Relaxed structures from a DFT study of interstitial Fe in HfO2 (P21/c)

They can include metastable forms, forms that only their symmetry keeps from distorting, and reference structures, such as a clean host or a free molecule. Many lattices were held, and may come from another functional. Learned potentials proposed many of the starting structures, and made any amorphous part.

A supercell with the defect (1 Fe, 48 Hf and 96 O atoms, charge -1, net moment 1 μB), relaxed in HSE06:
145
Lattice="-4.2489 10.3633 -5.2169 4.2489 10.3633 5.2169 11.0918 -5.1816 -5.2374" pbc="T T T"
Hf 7.685 5.492 -8.835
Fe 8.184 8.186 -8.694
O 5.951 6.432 -7.865
O 6.615 3.817 -7.715
O 6.685 9.066 -7.733
O 8.468 0.849 -7.034
O 3.298 5.998 -6.988
O 8.48 11.249 -7.044
O 8.397 5.88 -6.891
Hf 5.086 10.131 -6.766
Hf 5.059 4.943 -6.722
Hf 7.299 2.367 -6.317
Hf 2.182 7.548 -6.297
Hf 7.281 7.513 -6.331
O 9.038 8.619 -6.092
O 9.036 -1.724 -6.028
O 3.893 3.418 -6.009
O 9.048 3.394 -6.045
O 3.904 8.625 -6.03
O -1.208 8.653 -6.015
O 10.843 -3.926 -5.386
O 10.852 1.276 -5.354
O 10.852 6.443 -5.35
O 0.663 11.621 -5.354
O 10.848 11.618 -5.353
O 5.74 1.241 -5.348
O 0.616 6.436 -5.331
O 5.701 6.406 -5.285
O 5.736 11.617 -5.341
O 6.218 3.905 -5.105
O 1.095 9.113 -5.106
O 6.207 9.101 -5.126
O -2.039 11.965 -4.49
O 8.041 1.72 -4.414
O 2.914 6.922 -4.396
O 8.039 6.914 -4.408
O 2.932 12.1 -4.419
O 8.048 12.075 -4.438
Hf 9.755 2.816 -4.152
Hf 9.758 7.979 -4.165
Hf -0.391 13.17 -4.172
Hf 9.828 -2.424 -4.137
Hf 4.649 2.795 -4.139
Hf -0.485 8.014 -4.124
Hf 4.653 7.982 -4.145
Hf 4.65 13.174 -4.142
Hf 9.766 13.184 -4.142
Hf 6.894 0.197 -3.702
Hf 11.983 0.317 -3.726
Hf 1.751 5.399 -3.695
Hf 6.865 5.401 -3.702
Hf 11.988 5.404 -3.71
Hf 1.764 10.581 -3.697
Hf 6.873 10.574 -3.717
Hf 11.981 10.573 -3.708
Hf 6.875 15.758 -3.691
O 8.608 -0.881 -3.414
O 3.483 4.322 -3.426
O 8.593 4.323 -3.436
O -1.643 9.503 -3.387
O 3.485 9.508 -3.431
O 8.599 9.498 -3.445
O 8.545 14.626 -3.395
O 3.475 14.688 -3.423
O 5.321 1.325 -2.738
O 10.402 1.37 -2.724
O 0.186 6.522 -2.724
O 5.302 6.519 -2.707
O 10.42 6.52 -2.742
O 0.206 11.698 -2.717
O 5.308 11.691 -2.741
O 10.419 11.685 -2.743
O 5.291 16.882 -2.734
O 5.786 -1.342 -2.502
O 0.677 3.844 -2.51
O 5.785 3.843 -2.51
O 10.905 3.863 -2.511
O 0.686 9.031 -2.502
O 5.788 9.023 -2.512
O 10.9 9.022 -2.512
O 0.689 14.217 -2.49
O 5.762 14.195 -2.5
O 2.52 0.873 -1.838
O 7.619 0.853 -1.808
O 2.49 6.043 -1.798
O 7.609 6.043 -1.81
O 12.731 6.055 -1.833
O 2.511 11.239 -1.813
O 7.608 11.218 -1.824
O 2.496 16.426 -1.804
Hf 4.226 -0.217 -1.537
Hf -0.897 4.962 -1.525
Hf 4.221 4.969 -1.532
Hf 9.339 4.976 -1.543
Hf -0.908 10.129 -1.519
Hf 9.336 10.142 -1.548
Hf 4.226 10.153 -1.545
Hf -0.887 15.347 -1.526
Hf 4.214 15.334 -1.531
Hf 1.336 2.36 -1.096
Hf 6.46 2.377 -1.106
Hf 11.543 2.385 -1.086
Hf 1.331 7.574 -1.099
Hf 6.44 7.555 -1.092
Hf 11.573 7.554 -1.083
Hf 1.323 12.737 -1.087
Hf 6.434 12.728 -1.095
Hf 1.319 17.939 -1.068
O 3.072 3.441 -0.835
O 8.179 3.453 -0.826
O 13.256 3.473 -0.814
O 3.061 8.648 -0.828
O 8.162 8.637 -0.822
O 3.043 13.828 -0.807
O 4.868 6.449 -0.11
O 9.981 6.438 -0.13
O 4.869 11.618 -0.125
O 5.4 3.95 0.082
O 10.464 3.929 0.105
O 0.271 3.963 0.089
O 0.236 9.12 0.109
O 5.363 9.113 0.101
O 10.471 9.099 0.102
O 0.236 14.294 0.112
O 5.351 14.288 0.106
O 0.214 19.485 0.122
O 7.179 6.909 0.794
O 12.3 6.865 0.783
O 2.063 6.985 0.791
O 2.069 12.091 0.798
O 7.178 12.073 0.795
O 2.057 17.271 0.811
Hf 3.799 8.007 1.074
Hf 8.904 7.984 1.069
Hf 3.79 13.173 1.076
Hf 6.004 5.411 1.526
Hf 6.012 10.578 1.518
O 2.728 4.469 1.706
O 2.626 9.513 1.796
O 7.73 9.485 1.797
O 2.615 14.676 1.805
O 4.446 6.542 2.502
O 4.455 11.703 2.486
O 4.928 9.04 2.721
Hf 3.357 10.142 3.698
